Relaxed surfaces of Zr3Li4O8 (C2/m)

Miller indices refer to the conventional cell with roughly a = 11.1 Å, b = 6.4 Å, c = 5.3 Å, beta = 110.3°. A slab's termination, or an adsorbate's site, needn't be the most stable one. Unless it was free, the lattice is the bulk crystal's, which may come from another functional.

A (001) slab (12 Li, 24 O and 9 Zr atoms), relaxed in r2SCAN+rVV10 with the first 19 atoms held:
45
Lattice="6.2993 0 0 -3.1155 5.475 0 0 0 29.4115" pbc="T T F"
Li 1.483 2.801 12.328
Li -1.39 3.045 12.31
Li -0.15 5.177 12.31
Li -3.023 5.421 12.292
O -1.682 4.641 13.531
O 0.004 1.666 13.574
O 3.131 1.842 13.588
O 1.738 4.648 13.574
Zr 1.569 0.919 14.706
Zr 4.719 0.919 14.706
Zr 3.161 3.657 14.706
O 3.135 0.172 15.838
O 4.585 2.665 15.838
O -3.108 5.471 15.823
O 1.705 2.672 15.88
Li 3.047 1.892 17.12
Li 0.173 2.136 17.102
Li 1.413 4.268 17.102
Li -1.46 4.512 17.083
Li 4.701 0.929 7.738
O 3.306 0.087 8.788
O 6.156 0.083 8.751
O 4.744 2.558 8.788
O 1.614 2.725 8.867
Li -1.531 4.553 8.908
Zr 0.047 1.818 9.87
Zr 1.625 4.535 9.87
Zr 3.167 1.823 9.964
O 4.769 0.89 11.033
O 1.585 1.024 11.047
O 3.078 3.592 11.047
O 0.132 3.587 11.063
O -0.109 3.726 18.349
O 1.554 0.814 18.365
O 4.669 0.948 18.379
O 3.244 3.721 18.365
Zr 6.271 0.015 19.447
Zr 3.092 0.02 19.541
Zr 4.697 2.778 19.541
Li 1.554 2.76 20.504
O -1.591 4.588 20.545
O -0.167 1.751 20.623
O 1.579 4.755 20.623
O 3.281 1.755 20.66
Li 4.737 0.909 21.674

A (001) slab (20 Li, 40 O and 15 Zr atoms), relaxed in r2SCAN+rVV10 with the first 27 atoms held:
75
Lattice="6.2993 0 0 -3.1155 5.475 0 0 0 38.995" pbc="T T F"
O 3.135 0.172 15.838
O 4.585 2.665 15.838
O -3.108 5.471 15.823
O 1.705 2.672 15.88
Li 3.047 1.892 17.12
Li 0.173 2.136 17.102
Li 1.413 4.268 17.102
Li -1.46 4.512 17.083
O -0.118 3.732 18.323
O 1.567 0.757 18.365
O 4.695 0.933 18.38
O 3.301 3.738 18.365
Zr 3.133 0.01 19.498
Zr 6.282 0.01 19.498
Zr 4.725 2.747 19.498
O -0.151 1.756 20.63
O -1.545 4.562 20.615
O 1.583 4.738 20.63
O 3.268 1.763 20.672
Li 4.61 0.982 21.912
Li 1.737 1.227 21.893
Li 2.977 3.359 21.893
Li 0.104 3.603 21.875
O 1.445 2.823 23.115
O 6.258 0.024 23.172
O -1.434 2.829 23.157
O 0.015 5.323 23.157
Li 4.666 1.108 7.721
O 6.118 0.219 8.717
O 3.263 0.27 8.763
O 4.747 2.718 8.785
O 1.595 2.862 8.849
Li -1.559 4.715 8.831
Zr 1.549 4.684 9.817
Zr 0.053 1.922 9.862
Zr 3.183 2.029 9.975
O 4.756 1.025 11.01
O 1.595 1.149 11.024
O 3 3.772 11.022
O 0.113 3.703 11.059
Li -0.434 5.332 12.097
Li 1.529 3.03 12.323
Li 3.171 5.422 12.281
Li -1.067 3.007 12.524
O -1.681 4.667 13.523
O -0.019 1.691 13.578
O 3.127 1.85 13.591
O 1.762 4.635 13.582
Zr 4.688 0.874 14.706
Zr 1.55 0.955 14.693
Zr 3.204 3.656 14.712
Zr -0.054 1.838 24.283
Zr 1.6 4.54 24.302
Zr -1.538 4.62 24.289
O 1.388 0.86 25.413
O 0.023 3.645 25.404
O 3.169 3.803 25.417
O 4.831 0.828 25.472
Li 4.217 2.488 26.471
Li -0.021 0.073 26.714
Li 1.621 2.464 26.672
Li 3.584 0.162 26.898
O 3.037 1.792 27.936
O 0.15 1.723 27.973
O 1.555 4.345 27.971
O -1.606 4.47 27.985
Zr -0.033 3.466 29.02
Zr 3.097 3.573 29.133
Zr 1.601 0.81 29.178
O 1.555 2.633 30.146
Li 4.709 0.78 30.164
O 4.703 2.776 30.21
O -0.113 5.224 30.232
O -2.968 5.276 30.278
Li -1.516 4.386 31.274

A (111) slab (16 Li, 32 O and 12 Zr atoms), relaxed in r2SCAN+rVV10 with the first 21 atoms held:
60
Lattice="6.2993 0 0 -1.6204 7.9824 0 0 0 27.9634" pbc="T T F"
O 0.019 1.916 11.701
Li 1.413 3.777 11.884
Li 4.839 3.571 12.016
O -0.118 4.939 12.539
O 3.301 4.96 12.576
Zr 4.725 6.432 12.887
O -0.151 7.904 13.198
O 3.268 7.925 13.235
Li -0.069 1.31 13.758
Li 3.357 1.104 13.89
O 4.751 2.966 14.073
O 1.579 2.833 14.191
Zr 0.017 4.243 14.53
Zr 3.167 4.243 14.53
O 4.755 5.652 14.87
O 1.583 5.52 14.987
Li 2.977 7.381 15.17
Li 0.104 7.175 15.302
O 3.066 0.561 15.825
O 0.186 0.581 15.863
Zr 1.609 2.053 16.174
O -0.197 3.922 7.445
O 3.131 3.701 7.663
Zr 1.454 4.919 8.045
O 2.944 6.346 7.96
Zr 4.666 5.244 8.177
Li -0.018 2.08 8.503
O 0.046 6.337 8.512
Li 1.576 7.718 8.764
O 1.692 1.412 9.29
O 4.654 1.371 9.279
Zr 3.198 2.741 9.427
O 1.653 4.313 9.94
O 4.475 4.418 9.944
Li 0.228 5.676 10.58
Li 2.928 5.571 10.745
O 1.573 7.318 10.773
O 4.703 7.189 10.943
Zr 4.76 0.619 11.219
Zr 1.601 0.661 11.249
O 3.196 2.031 11.543
O 3.045 3.524 16.447
O 0.132 3.56 16.509
Li 1.556 4.956 16.98
Li 5.189 5.04 17.083
O 3.145 6.478 17.413
O 0.023 6.571 17.448
Li 4.338 2.848 17.65
Zr -1.576 7.894 17.851
Zr 1.562 7.9 17.936
O 1.6 1.301 18.13
O 4.792 1.163 18.404
Li 0.197 3.329 18.653
O 4.784 4.3 18.826
O 1.571 4.456 19.032
Zr 3.216 5.437 19.241
Li 0.096 5.804 19.406
O 4.58 7.031 19.715
O 1.785 7.084 19.739
Li 4.818 0.252 20.195

A (100) slab (24 Li, 48 O and 18 Zr atoms), relaxed in r2SCAN+rVV10 with the first 36 atoms held:
90
Lattice="8.1452 0 0 1.7042 7.9649 0 0 0 30.284" pbc="T T F"
Li 1.102 1.712 12.595
Zr 6.134 2.487 12.595
Li 3.02 3.263 12.595
Li 6.027 5.694 12.595
Zr 2.913 6.47 12.595
Li 7.945 7.245 12.595
O 7.199 1.17 13.918
O 4.567 2.131 13.925
O 6.81 3.945 13.925
O 3.978 5.153 13.918
O 1.347 6.114 13.925
O 3.589 7.927 13.925
O 1.577 3.086 14.012
O 6.502 7.069 14.012
Li 2.651 1.758 15.027
Li 7.575 5.741 15.027
Zr 5.507 0.744 15.142
Zr 7.97 2.735 15.142
Zr 2.287 4.726 15.142
Zr 4.749 6.718 15.142
Li 5.143 3.712 15.257
Li 1.923 7.695 15.257
O 6.217 2.384 16.272
O 2.997 6.367 16.272
O 3.816 0.318 16.366
O 0.984 1.526 16.359
O 3.227 3.339 16.359
O 8.74 4.3 16.366
O 5.909 5.508 16.359
O 8.151 7.322 16.359
Li 4.774 2.208 17.689
Zr 1.66 2.983 17.689
Li 6.692 3.759 17.689
Li 1.553 6.19 17.689
Zr 6.585 6.966 17.689
Li 3.471 7.741 17.689
Li 7.373 1.233 8.129
Li 3.882 4.996 8.13
Li 6.504 7.067 8.266
O 5.591 5.498 8.734
O 8.23 7.631 8.732
O 3.701 0.46 8.817
O 6.288 2.545 8.999
O 2.826 6.332 9.001
O 0.87 1.408 9.122
O 3.365 3.427 9.122
O 8.561 4.523 9.051
Zr 4.602 1.889 9.861
Zr 6.644 4.393 9.864
Zr 9.09 6.371 9.864
Zr 3.822 7.844 9.862
Zr 1.579 3.083 9.998
Li 7.451 1.256 10.417
Li 3.843 4.925 10.416
O 2.682 1.72 11.139
O 5.167 3.699 11.251
O 7.563 5.758 11.258
O 1.932 7.669 11.253
O 5.709 0.969 11.352
O 7.987 2.845 11.447
O 2.178 4.733 11.45
O 4.488 6.568 11.355
Li 8.581 4.495 12.441
Li 4.138 4.958 17.844
O 2.396 4.719 18.834
O 4.731 6.608 18.837
O 5.305 0.519 18.933
O 8.231 2.885 18.929
O 2.642 1.783 19.031
O 5.157 3.694 19.027
O 7.552 5.753 19.033
O 1.892 7.733 19.146
Li 3.563 0.233 19.865
Li 8.876 4.529 19.865
Zr 2.995 6.369 20.286
Zr 0.752 1.609 20.422
Zr 3.629 3.082 20.42
Zr 6.075 5.06 20.42
Zr 8.117 7.564 20.423
O 1.999 0.08 21.162
O 4.157 4.929 21.233
O 9.353 6.026 21.162
O 1.747 3.121 21.282
O 6.431 6.908 21.284
O 7.312 1.029 21.466
O 4.488 1.823 21.554
O 7.127 3.956 21.553
Li 6.213 2.387 22.02
Li 3.643 0.255 22.153
Li 8.837 4.455 22.152

A (100) slab (32 Li, 64 O and 24 Zr atoms), relaxed in r2SCAN+rVV10 with the first 38 atoms held:
120
Lattice="8.1452 0 0 1.7042 7.9649 0 0 0 35.3786" pbc="T T F"
Li 2.651 1.758 15.027
Li 7.575 5.741 15.027
Zr 5.507 0.744 15.142
Zr 7.97 2.735 15.142
Zr 2.287 4.726 15.142
Zr 4.749 6.718 15.142
Li 5.143 3.712 15.257
Li 1.923 7.695 15.257
O 6.217 2.384 16.272
O 2.997 6.367 16.272
O 3.816 0.318 16.366
O 0.984 1.526 16.359
O 3.227 3.339 16.359
O 8.74 4.3 16.366
O 5.909 5.508 16.359
O 8.151 7.322 16.359
Li 4.774 2.208 17.689
Zr 1.66 2.983 17.689
Li 6.692 3.759 17.689
Li 1.553 6.19 17.689
Zr 6.585 6.966 17.689
Li 3.471 7.741 17.689
O 5.557 0.458 19.019
O 2.725 1.666 19.013
O 8.239 2.627 19.019
O 2.336 4.441 19.019
O 7.65 5.649 19.013
O 5.018 6.61 19.019
O 5.248 3.582 19.107
O 2.028 7.565 19.107
Li 6.322 2.254 20.122
Li 3.102 6.237 20.122
Zr 1.034 1.24 20.237
Zr 3.496 3.231 20.237
Zr 5.958 5.222 20.237
Zr 8.421 7.214 20.237
Li 3.89 0.226 20.352
Li 8.815 4.208 20.352
Li 7.329 1.331 8.105
Li 3.773 5.121 8.134
Li 6.45 7.182 8.264
O 5.493 5.619 8.709
O 3.627 0.565 8.808
O 8.181 7.747 8.759
O 6.203 2.644 8.954
O 2.741 6.443 9.018
O 0.824 1.526 9.125
O 8.493 4.627 9.058
O 3.282 3.566 9.158
Zr 4.501 2.03 9.805
Zr 6.561 4.497 9.813
Zr 8.993 6.47 9.92
Zr 3.737 7.939 9.86
Zr 1.486 3.197 10.072
Li 7.368 1.328 10.346
Li 3.753 5.045 10.433
O 2.65 1.809 11.157
O 7.37 5.879 11.178
O 1.91 7.812 11.243
O 5.583 1.082 11.294
O 5.134 3.816 11.305
O 7.911 2.928 11.395
O 2.038 4.911 11.398
O 4.426 6.696 11.421
Li 6.51 7.478 11.989
Zr 6.182 2.533 12.559
Li 8.446 4.685 12.552
Li 5.641 5.415 12.561
Zr 2.729 6.558 12.607
Li 1.225 1.535 12.672
Li 3.242 3.084 12.706
O 4.604 2.182 13.903
O 6.91 4.03 13.881
O 3.959 5.169 13.921
O 9.387 5.999 13.945
O 3.493 7.941 13.944
O 7.213 1.214 13.962
O 1.585 3.08 13.989
O 6.396 7.14 13.992
O 7.473 0.77 21.417
O 4.752 2.008 21.435
O 1.849 2.809 21.387
O 7.003 3.95 21.433
O 6.66 6.869 21.39
O 4.286 4.78 21.458
O 1.335 5.919 21.498
O 3.641 7.766 21.475
Li 5.316 0.449 22.707
Li 5.003 6.865 22.673
Zr 5.515 3.392 22.772
Li 2.604 4.535 22.818
Li 7.944 5.264 22.827
Zr 2.063 7.416 22.82
Li 1.735 2.471 23.39
O 3.818 3.253 23.958
O 6.206 5.038 23.981
O 8.479 7.021 23.984
O 0.957 0.902 24.085
O 6.335 2.137 24.136
O 3.111 6.133 24.073
O 3.89 0.175 24.222
O 0.875 4.07 24.2
Li 4.492 4.905 24.945
Li 7.317 0.656 25.032
Zr 6.759 6.753 25.306
Zr 4.508 2.01 25.519
Zr 7.397 3.48 25.459
Zr 1.684 5.453 25.566
Zr 3.744 7.92 25.574
O 4.963 6.383 26.221
O 5.716 0.458 26.253
O 7.897 5.323 26.32
O 5.504 3.506 26.361
O 2.042 7.305 26.425
O 2.913 1.419 26.57
O 8.209 2.203 26.621
O 2.752 4.33 26.67
Li 1.795 2.767 27.116
Li 4.472 4.828 27.244
Li 7.357 0.653 27.273

A (111) slab (24 Li, 48 O and 18 Zr atoms), relaxed in r2SCAN+rVV10 with the first 30 atoms held:
90
Lattice="6.2993 0 0 -1.6204 7.9824 0 0 0 34.5365" pbc="T T F"
O 4.751 2.966 14.073
O 1.579 2.833 14.191
Zr 0.017 4.243 14.53
Zr 3.167 4.243 14.53
O 4.755 5.652 14.87
O 1.583 5.52 14.987
Li 2.977 7.381 15.17
Li 0.104 7.175 15.302
O 3.066 0.561 15.825
O 0.186 0.581 15.863
Zr 1.609 2.053 16.174
O 0.153 3.546 16.522
O 3.033 3.525 16.484
Li 1.495 4.914 17.045
Li 4.921 4.708 17.177
O 0.015 6.569 17.36
O 3.143 6.437 17.477
Zr -1.569 7.846 17.817
Zr 1.581 7.846 17.817
O 1.639 1.273 18.156
O 4.767 1.141 18.274
Li -0.139 3.002 18.457
Li 3.287 2.796 18.589
O 1.749 4.184 19.15
O 4.629 4.164 19.112
Zr 3.173 5.657 19.46
O 1.716 7.149 19.808
O 4.596 7.129 19.771
Li 4.678 0.535 20.331
Li 1.805 0.329 20.463
O -0.216 3.931 7.383
O 3.108 3.692 7.644
O 2.9 6.34 7.874
Zr 1.419 4.912 8.029
Zr 4.623 5.244 8.102
Li 0.052 2.067 8.467
O 0.003 6.321 8.499
Li 1.539 7.711 8.729
O 4.725 1.414 9.23
O 1.772 1.358 9.282
Zr 3.22 2.741 9.411
O 1.599 4.253 9.909
O 4.468 4.457 9.9
Li -0.09 5.538 10.502
O 1.699 7.315 10.733
Li 2.72 5.557 10.855
O 4.819 7.178 10.942
Zr 4.897 0.635 11.132
Zr 1.749 0.591 11.266
O 3.309 2.018 11.516
O 0.145 1.899 11.647
Li 1.077 3.592 11.711
Li 4.651 3.588 12.072
O -0.153 4.904 12.523
O 3.306 4.986 12.599
Zr 4.752 6.457 12.904
O -0.082 7.894 13.201
O 3.335 7.963 13.195
Li 0.034 1.31 13.711
Li 3.555 1.208 13.906
O 3.154 2.164 20.632
O 0.009 2.037 20.764
Zr 4.731 3.405 21.073
Zr 1.573 3.49 21.091
O 3.206 4.856 21.449
O -0.03 4.712 21.565
Li 4.993 6.377 21.854
Li 1.586 6.779 21.892
O -0.076 7.813 22.47
O 3.287 7.777 22.478
Zr 0.052 1.263 22.79
O 1.469 2.754 23.016
O 4.838 2.748 23.079
Li -0.04 4.179 23.542
Li 3.647 4.275 23.629
O 1.6 5.713 23.994
O 4.8 5.793 24.049
Li 2.893 2.042 24.079
Zr 3.195 7.091 24.477
Zr 0.03 7.135 24.57
O 0.048 0.518 24.744
O 3.27 0.378 25.025
Li 4.923 2.525 25.262
O 3.23 3.495 25.365
O 0.005 3.656 25.608
Zr 1.666 4.613 25.79
Li 4.854 5 25.989
O 3.038 6.199 26.315
O 0.251 6.28 26.346
Li 1.672 7.405 26.822
